Relaxed structures from a DFT study of N on O's site in amorphous In-Zn oxide (In:Zn = 5:1)

They can include metastable forms and reference structures, such as a clean host or a free molecule. Learned potentials proposed many of the starting structures, and made any amorphous part.

A periodic cell (In60NO101Zn12, charge +1), relaxed in r2SCAN:
174
Lattice="13.2377 0 0 0 13.2377 0 0 0 13.2377" pbc="T T T"
O 0.483 9.517 0.032
In 3.273 5.577 0.138
In 3.281 12.92 0.065
O 12.098 4.179 0.166
O 5.188 6.529 0.246
O 9.498 0.978 0.258
O 11.329 7.199 0.304
In 5.923 8.429 0.528
O 5.187 12.048 0.545
In 7.61 0.039 0.642
O 12.491 0.775 0.579
O 6.82 1.934 0.592
In 13.09 6.007 0.587
O 3.777 9.136 0.911
Zn 0.763 11.359 0.889
O 3.644 1.436 1.03
In 0.058 2.648 1.015
In 11.735 9.242 1.007
In 8.991 7.048 1.07
O 9.018 11.677 1.142
O 4.448 4.052 1.247
O 7.591 4.45 1.319
O 1.83 6.611 1.256
In 10.853 13.002 1.282
O 12.185 11.333 1.687
O 1.692 3.651 1.832
In 5.828 5.479 1.929
O 9.586 8.912 1.975
O 2.446 11.788 1.954
O 6.396 9.862 2.05
In 4.444 10.894 2.178
O 7.154 7.194 2.335
In 2.897 7.987 2.491
In 7.249 2.771 2.582
In 3.481 2.648 2.656
O 12.68 5.744 2.744
In 8.385 10.509 2.716
O 12.239 2.851 2.815
O 7.813 0.533 2.938
O 9.724 6.193 2.891
O 12.164 8.998 3.025
In 10.872 4.427 3.096
O 4.447 6.707 3.156
O 11.053 0.029 3.344
O 9.226 3.065 3.281
O 5.439 1.981 3.532
In 1.119 4.546 3.563
In 5.9 8.465 3.711
O 4.05 9.419 3.74
O 6.515 4.553 3.798
O 1.542 8.792 3.81
In 12.007 11.254 3.83
O 2.165 1.402 3.92
In 10.321 8.314 3.855
O 4.597 12.151 3.924
In 2.415 12.575 3.932
In 0.001 7.458 3.992
In 9.556 1.243 4.149
In 12.834 1.369 4.126
In 7.934 6.016 4.095
O 10.041 10.457 4.207
In 6.258 0.133 4.288
O 3.288 4.047 4.298
O 7.567 11.155 4.545
O 0.244 12.683 4.49
O 1.293 6.113 4.847
N 6.748 10.003 5.048
O 0.44 3.179 5.096
In 4.529 5.731 5.072
O 10.717 4.768 5.189
O 6.33 7.065 5.222
O 9.01 7.422 5.245
Zn 5.454 2.829 5.284
O 11.729 7.848 5.395
O 11.25 1.88 5.481
In 2.687 9.306 5.51
O 2.233 11.375 5.616
Zn 5.201 11.104 5.672
O 9.2 0.061 5.838
O 7.304 2.118 5.795
In 2.353 2.62 5.768
O 11.954 11.034 6.075
In 9.555 11.262 6.14
In 12.103 3.732 6.317
O 3.488 7.173 6.323
O 6.074 12.777 6.291
O 5.575 4.449 6.428
In 10.511 6.388 6.444
In 7.565 8.539 6.392
O 4.173 1.965 6.546
In 0.601 12.197 6.74
O 1.024 8.539 6.833
In 1.583 6.148 6.903
O 4.313 9.887 6.858
In 7.754 3.728 6.997
In 12.24 9.2 7.024
O 1.446 1.016 7.113
O 2.462 4.27 7.117
O 12.677 5.516 7.246
O 9.222 9.549 7.239
In 7.54 0.578 7.307
In 10.55 1.066 7.279
O 8.758 5.487 7.353
Zn 4.732 8.007 7.58
Zn 3.341 0.731 7.822
O 12.219 0.017 8.026
In 4.319 3.823 8.034
O 11.158 7.602 7.995
O 8.99 2.259 8.091
O 11.728 2.763 8.139
O 6.605 7.843 8.084
O 9.242 12.398 8.198
O 1.198 11.008 8.384
Zn 4.516 10.774 8.623
In 1.831 8.974 8.745
In 0.247 1.769 8.751
O 6.723 4.061 8.856
In 7.418 6.089 8.896
O 1.262 6.829 8.971
O 11.615 10.1 9.015
O 3.6 12.481 9.015
In 12.442 6.354 9.185
O 3.866 8.832 9.203
In 9.928 8.867 9.17
O 3.929 2.157 9.259
O 6.858 0.769 9.367
O 4.01 5.433 9.389
In 11.206 12.099 9.463
Zn 10.401 3.175 9.614
O 1.078 3.548 9.818
O 5.968 11.409 9.785
Zn 4.963 0.436 9.91
Zn 7.311 2.567 10.011
O 8.962 7.159 10.023
In 7.946 12.117 9.957
O 1.331 0.674 10.161
O 11.295 4.912 10.285
In 1.837 11.81 10.289
In 2.179 5.538 10.42
O 8.585 9.978 10.424
O 6.218 6.581 10.599
Zn 4.542 7.668 10.611
O 11.738 7.829 10.604
O 1.312 9.551 10.662
O 11.751 1.876 10.819
Zn 5.227 4.851 10.814
In 2.584 2.308 10.904
O 12.762 11.884 10.852
O 9.798 12.622 10.924
O 9.005 2.838 11.042
In 7.439 8.248 11.031
In 12.557 9.743 11.204
In 12.822 3.762 11.415
O 6.282 3.454 11.595
In 10.534 6.466 11.594
O 4.171 0.933 11.679
Zn 10.037 1.207 11.674
O 3.024 7.156 11.734
O 3.356 11.011 11.712
O 3.466 4.15 11.808
O 0.568 5.636 11.789
O 5.614 9.066 11.762
In 5.431 11.159 11.81
In 13.172 0.5 11.866
O 7.398 11.987 12.139
O 0.989 2.362 12.356
In 2.445 9.127 12.422
O 10.941 10.021 12.493
In 9.006 10.602 12.49
O 8.949 5.759 12.641
O 1.406 12.448 12.63
In 8.082 3.797 12.699
In 4.946 2.508 13.01
O 8.037 8.614 13.008

A periodic cell (In60NO101Zn12, charge +1), relaxed in HSE06:
174
Lattice="13.2377 0 0 0 13.2377 0 0 0 13.2377" pbc="T T T"
O 0.48 9.532 0.036
O 12.125 4.181 0.135
In 3.31 5.602 0.106
In 3.283 12.977 0.104
O 9.608 0.873 0.194
O 5.201 6.539 0.267
O 11.357 7.221 0.294
O 5.093 11.965 0.489
In 7.722 0.052 0.619
O 12.563 0.735 0.591
O 6.871 1.901 0.605
In 13.096 6.001 0.577
In 5.916 8.429 0.551
O 3.744 9.103 0.905
Zn 0.779 11.373 0.884
In 0.032 2.648 1.011
In 11.759 9.247 1.032
O 3.785 1.415 1.103
In 9.007 7.053 1.105
O 4.449 4.061 1.233
O 9.022 11.653 1.176
O 7.564 4.444 1.289
O 1.85 6.546 1.258
In 10.925 12.955 1.278
O 12.221 11.317 1.751
O 1.673 3.546 1.893
In 5.824 5.48 1.938
O 2.438 11.805 1.947
O 9.57 8.909 2.031
O 6.386 9.855 2.066
In 4.397 10.849 2.147
O 7.151 7.195 2.336
In 2.897 7.946 2.482
In 7.26 2.788 2.57
In 3.517 2.67 2.676
O 12.702 5.713 2.718
In 8.38 10.501 2.733
O 12.144 2.813 2.759
O 7.804 0.498 2.947
O 9.717 6.146 2.873
O 12.151 8.959 3.026
In 10.866 4.413 3.124
O 4.453 6.701 3.16
O 11.035 0.029 3.332
O 9.2 3.05 3.302
O 5.489 2.039 3.571
In 1.161 4.559 3.555
In 5.879 8.452 3.717
O 4.032 9.397 3.725
O 6.531 4.566 3.784
O 1.548 8.691 3.814
In 10.323 8.386 3.913
In 12.02 11.304 3.891
O 4.598 12.114 3.853
In 2.423 12.593 3.907
O 2.361 1.397 3.967
In 13.202 7.419 3.98
In 9.535 1.223 4.134
In 12.745 1.388 4.104
In 7.943 6.016 4.066
In 6.179 0.149 4.201
O 3.285 4.09 4.295
O 10.057 10.508 4.271
O 0.277 12.775 4.428
O 7.57 11.039 4.591
O 1.175 6.062 4.898
O 0.447 3.134 5.028
In 4.555 5.72 5.077
N 6.726 9.938 5.087
O 10.781 4.799 5.192
O 6.338 7.039 5.195
O 9.02 7.398 5.22
O 11.219 1.957 5.445
Zn 5.501 2.823 5.361
O 11.727 7.851 5.402
In 2.658 9.296 5.495
Zn 5.174 11.087 5.644
O 2.237 11.366 5.555
In 2.356 2.606 5.742
O 9.259 0.096 5.848
O 7.315 2.136 5.942
O 12.221 10.995 6.018
In 9.219 11.262 6.124
O 6.042 12.789 6.172
In 12.183 3.773 6.294
O 3.474 7.141 6.301
In 7.557 8.451 6.386
O 5.553 4.463 6.47
In 10.526 6.395 6.455
O 4.158 2 6.582
In 0.663 12.179 6.725
In 1.577 6.154 6.915
O 1.04 8.551 6.862
O 4.268 9.895 6.852
In 12.243 9.206 7.004
O 1.432 0.996 7.124
In 7.811 3.723 7.1
O 2.379 4.241 7.108
In 10.558 1.149 7.23
O 9.217 9.487 7.189
In 7.447 0.525 7.322
O 8.762 5.516 7.348
O 12.658 5.544 7.269
Zn 4.69 8.014 7.567
Zn 3.311 0.762 7.852
O 12.146 0.033 7.995
In 4.236 3.832 8.006
O 11.167 7.631 7.996
O 8.765 12.236 8.044
O 11.808 2.789 8.092
O 6.567 7.81 8.055
O 9.098 2.315 8.187
O 1.243 11.041 8.413
Zn 4.485 10.778 8.639
In 0.257 1.777 8.757
In 1.817 8.986 8.763
O 6.79 4.097 8.916
In 7.419 6.113 8.896
O 1.254 6.825 8.974
O 11.575 10.133 8.989
O 3.625 12.516 9.031
In 9.905 8.888 9.144
In 12.438 6.393 9.193
O 3.846 8.827 9.197
O 3.902 2.195 9.276
O 6.819 0.798 9.381
O 3.992 5.421 9.367
In 11.298 12.115 9.469
Zn 10.428 3.206 9.583
O 1.092 3.554 9.833
O 5.945 11.375 9.822
Zn 4.941 0.499 9.934
Zn 7.349 2.561 10.037
O 8.957 7.174 10.009
In 7.902 12.07 9.959
O 1.331 0.682 10.159
O 11.309 4.942 10.287
In 1.861 11.821 10.301
In 2.18 5.556 10.421
O 8.605 9.951 10.479
O 6.216 6.59 10.599
Zn 4.558 7.702 10.619
O 11.703 7.865 10.606
O 1.239 9.502 10.659
O 9.775 12.771 10.657
O 11.802 1.904 10.807
Zn 5.232 4.832 10.765
In 2.582 2.342 10.92
O 12.771 11.886 10.899
O 9.023 2.885 11.084
In 7.462 8.211 11.072
In 12.527 9.749 11.241
In 12.846 3.779 11.403
Zn 10.061 1.237 11.609
O 6.281 3.464 11.621
In 10.551 6.479 11.596
O 3.338 10.909 11.606
O 4.149 0.987 11.713
O 3.034 7.17 11.729
O 3.455 4.191 11.791
O 0.562 5.662 11.776
O 5.656 9.055 11.793
In 5.402 11.131 11.807
In 13.216 0.52 11.871
O 7.431 11.959 12.168
O 1.004 2.373 12.37
In 2.418 9.121 12.394
O 8.962 5.815 12.648
O 10.941 10.097 12.558
In 8.962 10.519 12.562
O 1.465 12.454 12.607
In 8.081 3.881 12.665
In 4.999 2.506 13.04
O 8.042 8.59 13.046

A periodic cell (In60O102Zn12), relaxed in r2SCAN:
174
Lattice="13.2377 0 0 0 13.2377 0 0 0 13.2377" pbc="T T T"
O 12.159 4.263 0.141
O 5.072 6.258 0.06
O 0.401 9.506 0.06
In 3.153 12.866 0.058
O 9.431 1.009 0.296
O 11.242 7.296 0.276
In 5.663 8.257 0.299
O 4.987 11.981 0.386
In 3.071 5.169 0.484
In 13.024 6.16 0.498
O 12.408 0.91 0.574
O 6.801 1.813 0.681
O 3.692 9.104 0.804
In 7.598 13.147 0.826
O 3.536 1.395 1.006
In 0.096 2.728 0.984
In 8.983 7.093 1.048
Zn 0.762 11.298 1.008
O 1.788 6.673 1.108
In 11.634 9.338 1.071
O 9.141 11.628 1.192
O 4.547 3.861 1.311
O 7.647 4.375 1.327
In 10.819 13.057 1.309
O 1.8 3.796 1.742
In 5.854 5.399 1.838
O 12.172 11.407 1.763
O 6.254 9.501 1.857
O 9.47 8.967 2.017
O 2.471 11.717 2
In 4.649 10.953 2.188
O 7.193 6.986 2.305
In 2.866 8.027 2.401
O 6.713 12.008 2.468
In 7.293 2.793 2.636
In 3.511 2.531 2.705
O 12.744 5.864 2.674
O 9.81 6.279 2.847
In 8.125 10.497 2.762
O 12.475 3.046 2.871
O 4.372 6.609 3.006
O 8.063 0.905 3.117
In 10.995 4.574 3.122
O 12.068 9.096 3.093
O 11.128 0.233 3.349
In 5.871 8.238 3.546
O 5.441 1.943 3.554
O 9.227 3.45 3.572
In 1.099 4.557 3.551
O 4.121 9.385 3.707
O 6.439 4.52 3.774
O 1.554 8.76 3.775
O 2.076 1.365 3.865
In 10.217 8.432 3.907
In 11.853 11.384 3.88
In 8.052 5.81 3.991
In 13.184 7.518 4.024
O 4.531 12.13 4.042
In 2.405 12.511 3.964
In 6.315 0.093 4.063
In 12.955 1.427 4.133
In 9.674 1.482 4.269
O 3.253 4.023 4.256
O 9.787 10.621 4.259
O 7.032 9.733 4.63
O 0.205 12.694 4.573
O 1.165 6.094 4.889
In 4.584 5.613 5.003
O 6.33 6.951 5.131
O 0.567 3.209 5.158
O 11.012 4.951 5.195
O 9.003 7.297 5.208
Zn 5.508 2.669 5.378
O 11.675 7.96 5.424
In 2.765 9.3 5.449
Zn 5.511 10.961 5.397
O 11.378 2.052 5.479
O 2.166 11.301 5.637
In 2.448 2.643 5.809
O 9.45 0.137 5.915
O 7.355 2.086 5.9
O 6.729 12.425 5.934
O 11.854 11.044 6.087
O 3.524 7.158 6.21
In 7.533 8.411 6.246
O 4.168 1.635 6.339
In 9.598 11.289 6.302
In 12.275 3.85 6.375
O 5.567 4.34 6.439
In 10.53 6.446 6.494
O 4.585 9.906 6.677
In 0.571 12.223 6.725
O 1.074 8.551 6.794
In 1.643 6.168 6.912
O 1.432 1.038 7.121
In 7.802 3.705 7.057
O 2.642 4.316 7.127
In 12.306 9.234 7.05
O 9.092 9.473 7.188
In 7.664 0.492 7.279
In 10.691 1.209 7.267
O 8.795 5.473 7.387
O 12.8 5.572 7.381
Zn 4.756 8.014 7.443
Zn 3.319 0.709 7.784
O 11.224 7.629 8.032
O 6.596 7.787 7.989
O 12.231 0.041 8.053
O 9.113 2.311 8.139
O 11.832 2.835 8.16
In 4.435 3.974 8.213
O 9.135 12.298 8.225
O 1.112 11 8.348
Zn 4.552 10.805 8.472
In 1.812 8.986 8.741
In 0.297 1.787 8.78
O 6.717 4.06 8.859
In 7.409 6.081 8.91
O 3.573 12.455 8.938
O 1.343 6.874 8.97
O 3.872 8.915 9.01
O 11.538 10.168 8.954
In 9.9 8.887 9.118
O 3.927 2.176 9.185
O 6.847 0.799 9.298
In 12.52 6.405 9.31
In 11.154 12.151 9.467
Zn 10.361 3.203 9.595
O 4.079 5.513 9.582
O 5.928 11.482 9.748
Zn 4.944 0.412 9.85
O 1.106 3.558 9.828
O 8.942 7.185 9.98
In 7.915 12.136 10.035
Zn 7.206 2.58 10.064
O 1.343 0.675 10.205
In 1.766 11.807 10.226
O 11.227 4.931 10.266
Zn 4.507 7.683 10.393
O 8.604 10.015 10.431
In 2.201 5.646 10.527
O 6.247 6.643 10.592
O 11.652 7.902 10.619
O 1.187 9.562 10.621
O 11.726 1.916 10.838
O 12.722 11.922 10.837
In 2.609 2.344 10.895
O 9.762 12.741 10.88
O 8.943 2.833 11.034
In 7.425 8.326 10.958
Zn 5.176 5.125 11.326
In 12.477 9.792 11.252
In 12.792 3.791 11.367
In 10.443 6.494 11.547
O 4.141 0.922 11.632
O 0.375 5.786 11.589
O 3.021 7.322 11.574
O 5.557 9.082 11.618
O 3.235 11.014 11.592
Zn 10.004 1.247 11.724
O 6.223 3.485 11.675
In 5.331 11.16 11.739
In 13.137 0.523 11.893
O 3.333 4.197 11.89
O 7.353 11.928 12.196
O 0.982 2.399 12.341
In 2.349 9.134 12.367
O 10.897 10.122 12.54
In 8.916 10.534 12.6
In 8.102 3.744 12.71
O 8.931 5.727 12.651
O 1.27 12.418 12.722
In 5.001 2.324 13.042
O 7.983 8.553 12.953

A periodic cell (In60NO101Zn12, net moment 1 μB), relaxed in r2SCAN:
174
Lattice="13.2377 0 0 0 13.2377 0 0 0 13.2377" pbc="T T T"
O 0.432 9.492 0.109
In 3.164 12.856 0.061
O 12.035 4.268 0.157
O 9.338 1.026 0.301
O 11.294 7.285 0.331
In 5.625 8.248 0.277
O 12.203 0.895 0.446
In 2.725 4.898 0.397
O 4.991 11.943 0.401
In 12.994 6.104 0.694
O 6.681 1.788 0.755
O 3.658 9.052 0.821
In 7.515 13.146 0.782
O 3.553 1.381 1
In 13.129 2.662 1.012
In 8.984 7.111 1.039
In 11.647 9.344 1.078
Zn 0.773 11.271 1.101
O 9.113 11.621 1.134
O 4.397 3.896 1.326
O 7.619 4.351 1.327
In 10.728 13.05 1.358
O 1.788 6.409 1.553
O 1.636 3.588 1.803
In 5.774 5.383 1.776
O 6.232 9.488 1.827
O 12.143 11.393 1.791
O 9.501 8.959 2.023
O 2.526 11.695 2.065
In 4.668 10.966 2.233
O 7.193 6.942 2.259
In 2.88 8.005 2.454
O 6.721 12.022 2.46
In 7.232 2.773 2.644
In 3.513 2.471 2.718
In 8.11 10.46 2.668
O 12.075 2.803 2.799
O 12.703 5.806 2.819
O 9.816 6.253 2.811
O 4.42 6.644 3.025
O 12.057 9.073 3.112
O 8.095 0.927 3.159
In 10.964 4.547 3.179
O 11.079 0.161 3.388
In 1.304 4.755 3.487
In 5.912 8.183 3.495
O 5.43 1.894 3.6
O 9.101 3.527 3.685
O 6.352 4.518 3.731
O 1.579 8.844 3.797
O 4.194 9.385 3.758
O 2.109 1.353 3.914
In 8.063 5.711 3.915
In 10.199 8.432 3.93
In 11.836 11.388 3.936
In 2.447 12.508 4.015
In 6.391 0.072 4.1
In 12.992 1.438 4.104
In 13.208 7.58 4.081
O 4.599 12.14 4.129
O 3.285 4.039 4.242
In 9.726 1.542 4.26
O 9.727 10.624 4.275
O 0.243 12.712 4.531
N 7.074 9.758 4.631
O 1.297 6.222 4.882
O 0.572 3.316 4.974
In 4.626 5.608 4.992
O 6.357 6.912 5.096
O 10.94 4.883 5.247
O 9.013 7.216 5.182
Zn 5.461 2.67 5.4
Zn 5.582 10.903 5.388
O 11.455 2.03 5.487
O 11.67 7.971 5.455
In 2.793 9.315 5.487
O 2.205 11.32 5.692
In 2.399 2.672 5.789
O 9.458 0.232 5.931
O 7.281 2.101 5.953
O 6.988 12.331 5.976
O 11.998 11.042 6.073
O 3.583 7.167 6.244
In 7.542 8.328 6.214
In 9.088 11.398 6.172
O 4.111 1.652 6.342
In 12.332 3.841 6.319
O 5.563 4.348 6.46
In 10.538 6.439 6.485
O 4.601 9.927 6.702
In 0.549 12.216 6.706
O 1.08 8.497 6.835
In 1.699 6.195 6.917
O 1.361 1.096 7.121
In 7.809 3.74 7.054
O 2.62 4.311 7.148
In 12.302 9.271 7.08
O 9.05 9.527 7.099
In 10.733 1.217 7.269
O 12.81 5.619 7.262
In 7.709 0.612 7.364
O 8.838 5.475 7.452
Zn 4.805 8.037 7.471
Zn 3.256 0.741 7.786
O 6.649 7.763 7.991
O 12.223 0.044 8.108
O 9.134 2.316 8.128
O 11.859 2.891 8.14
O 11.16 7.664 8.052
In 4.438 3.969 8.238
O 9.094 12.311 8.242
O 1.04 10.938 8.323
Zn 4.523 10.827 8.464
In 0.258 1.799 8.837
In 1.817 8.934 8.77
O 6.74 4.069 8.868
O 3.504 12.453 8.902
In 7.465 6.08 8.956
O 1.337 6.801 9.023
O 3.879 8.917 9.018
In 9.743 8.973 8.992
O 11.493 10.101 9.073
O 3.913 2.159 9.179
In 12.481 6.382 9.166
O 6.854 0.848 9.345
In 11.138 12.123 9.474
Zn 10.451 3.182 9.638
O 4.119 5.495 9.639
O 5.865 11.574 9.741
Zn 4.928 0.389 9.845
O 1.129 3.607 9.9
O 9.033 7.24 10.018
In 7.881 12.185 10.034
Zn 7.244 2.623 10.108
O 1.345 0.667 10.213
In 1.75 11.787 10.161
O 11.397 4.932 10.335
Zn 4.534 7.686 10.406
O 8.526 10.048 10.382
In 2.254 5.624 10.555
O 6.289 6.663 10.586
O 1.217 9.59 10.622
O 11.77 1.908 10.793
O 12.035 7.682 10.757
O 12.749 11.892 10.824
In 2.616 2.293 10.911
O 9.771 12.679 10.941
O 9.026 2.845 11.042
In 7.466 8.312 11.021
In 12.487 9.738 11.208
Zn 5.248 5.155 11.425
In 12.874 3.776 11.466
O 3.009 7.368 11.544
O 4.155 0.886 11.633
In 10.54 6.522 11.579
O 5.567 9.098 11.605
O 3.211 11.072 11.607
O 6.325 3.503 11.706
In 5.317 11.169 11.734
Zn 10.044 1.223 11.763
In 13.149 0.465 11.898
O 3.52 3.99 11.912
O 7.327 11.952 12.162
O 0.984 5.392 12.253
O 0.965 2.333 12.414
In 2.354 9.18 12.373
O 10.893 9.988 12.483
In 8.965 10.61 12.508
O 8.974 5.762 12.627
In 8.194 3.764 12.73
O 1.24 12.436 12.863
In 4.962 2.391 13.011
O 8.031 8.623 12.972
O 5.161 6.257 13.208

A periodic cell (In60NO101Zn12, net moment 1 μB), relaxed in HSE06:
174
Lattice="13.2377 0 0 0 13.2377 0 0 0 13.2377" pbc="T T T"
O 12.058 4.244 0.143
O 0.438 9.52 0.101
In 3.168 12.89 0.082
O 9.374 0.966 0.312
O 11.328 7.282 0.305
In 5.548 8.245 0.276
In 2.661 4.795 0.415
O 4.932 11.888 0.391
O 12.246 0.84 0.466
In 12.982 6.068 0.709
O 6.655 1.735 0.792
O 3.605 9.015 0.818
In 7.556 13.139 0.782
O 3.576 1.39 1.029
In 13.109 2.635 1.01
In 8.988 7.128 1.055
In 11.683 9.333 1.071
Zn 0.777 11.29 1.096
O 9.126 11.597 1.149
O 4.385 3.9 1.338
O 7.596 4.32 1.297
In 10.752 13.014 1.366
O 1.777 6.353 1.549
O 1.613 3.541 1.83
In 5.774 5.375 1.762
O 6.203 9.468 1.808
O 12.158 11.372 1.857
O 9.481 8.95 2.066
O 2.517 11.716 2.075
O 7.185 6.938 2.245
In 4.647 10.954 2.234
In 2.861 7.954 2.441
O 6.719 12.006 2.43
In 7.246 2.764 2.635
In 3.542 2.47 2.747
In 8.095 10.448 2.657
O 12.096 2.804 2.804
O 12.696 5.756 2.816
O 9.795 6.183 2.766
O 4.417 6.632 3.009
O 12.059 8.967 3.061
O 8.082 0.919 3.176
In 10.95 4.518 3.199
O 11.064 0.173 3.388
In 1.286 4.719 3.501
In 5.888 8.171 3.463
O 5.451 1.904 3.63
O 9.11 3.487 3.679
O 6.372 4.523 3.712
O 4.187 9.377 3.74
O 1.584 8.754 3.805
O 2.146 1.365 3.938
In 8.057 5.729 3.878
In 10.213 8.498 3.955
In 11.83 11.459 3.977
In 2.443 12.53 4.007
In 6.376 0.058 4.057
In 12.978 1.468 4.132
In 13.186 7.527 4.069
O 4.592 12.141 4.102
O 3.277 4.05 4.244
In 9.707 1.522 4.276
O 9.747 10.65 4.302
N 7.075 9.768 4.614
O 0.24 12.769 4.552
O 1.222 6.162 4.911
O 0.57 3.296 5.008
In 4.638 5.604 4.984
O 6.354 6.926 5.054
O 9.024 7.227 5.138
O 10.954 4.897 5.254
Zn 5.491 2.668 5.436
O 11.671 7.978 5.448
Zn 5.558 10.908 5.375
O 11.429 2.061 5.486
In 2.779 9.31 5.461
O 2.182 11.304 5.636
In 2.409 2.681 5.795
O 6.977 12.351 5.944
O 9.471 0.227 5.955
O 7.301 2.119 6.019
O 12.09 11.022 6.056
O 3.563 7.157 6.215
In 7.546 8.313 6.175
In 9.01 11.404 6.17
In 12.335 3.863 6.333
O 4.111 1.689 6.371
O 5.542 4.367 6.472
In 10.525 6.454 6.466
O 4.566 9.945 6.687
In 0.584 12.21 6.71
In 1.69 6.196 6.922
O 1.079 8.507 6.861
O 1.368 1.082 7.137
In 7.846 3.738 7.102
In 12.303 9.258 7.062
O 9.02 9.527 7.082
O 2.599 4.314 7.157
In 10.746 1.241 7.263
O 12.802 5.629 7.283
In 7.715 0.607 7.382
O 8.823 5.501 7.42
Zn 4.782 8.058 7.433
Zn 3.257 0.77 7.81
O 6.626 7.75 7.918
O 11.146 7.679 8.029
O 12.204 0.054 8.107
O 11.892 2.889 8.138
O 9.171 2.322 8.156
In 4.413 3.975 8.229
O 9.01 12.28 8.224
O 1.103 10.97 8.332
Zn 4.515 10.836 8.472
In 0.274 1.794 8.837
In 1.816 8.944 8.78
O 6.767 4.1 8.877
In 7.451 6.116 8.92
O 3.533 12.479 8.913
O 1.328 6.803 9.033
O 3.873 8.918 8.999
In 9.731 8.989 8.973
O 11.472 10.125 9.043
O 3.921 2.18 9.197
In 12.471 6.414 9.161
O 6.861 0.851 9.353
In 11.144 12.135 9.468
Zn 10.481 3.18 9.66
O 4.106 5.459 9.663
O 5.872 11.568 9.766
Zn 4.937 0.404 9.864
O 1.135 3.581 9.909
O 9.025 7.249 9.988
In 7.876 12.164 10.044
Zn 7.251 2.633 10.112
O 1.351 0.67 10.219
In 1.77 11.799 10.167
O 11.425 4.961 10.35
Zn 4.555 7.738 10.408
O 8.54 10.031 10.401
O 6.288 6.695 10.549
In 2.26 5.662 10.572
O 1.182 9.585 10.612
O 11.989 7.732 10.719
O 11.775 1.925 10.821
O 12.745 11.908 10.818
In 2.622 2.302 10.915
O 9.761 12.718 10.88
O 9.028 2.873 11.067
In 7.502 8.282 11.067
In 12.47 9.767 11.198
Zn 5.24 5.162 11.411
In 12.895 3.774 11.461
O 3.021 7.406 11.527
In 10.553 6.546 11.57
O 5.611 9.101 11.63
O 3.219 11.024 11.554
O 4.152 0.904 11.655
O 6.323 3.509 11.715
In 5.316 11.159 11.739
Zn 10.03 1.233 11.766
In 13.167 0.467 11.898
O 3.516 3.97 11.943
O 0.989 5.391 12.245
O 7.339 11.935 12.182
O 0.969 2.332 12.427
In 2.33 9.195 12.354
O 10.924 10.046 12.516
In 8.971 10.591 12.526
O 8.978 5.822 12.614
In 8.183 3.867 12.681
O 1.276 12.432 12.836
In 4.977 2.394 13.031
O 8.111 8.635 12.976
O 5.242 6.259 13.187
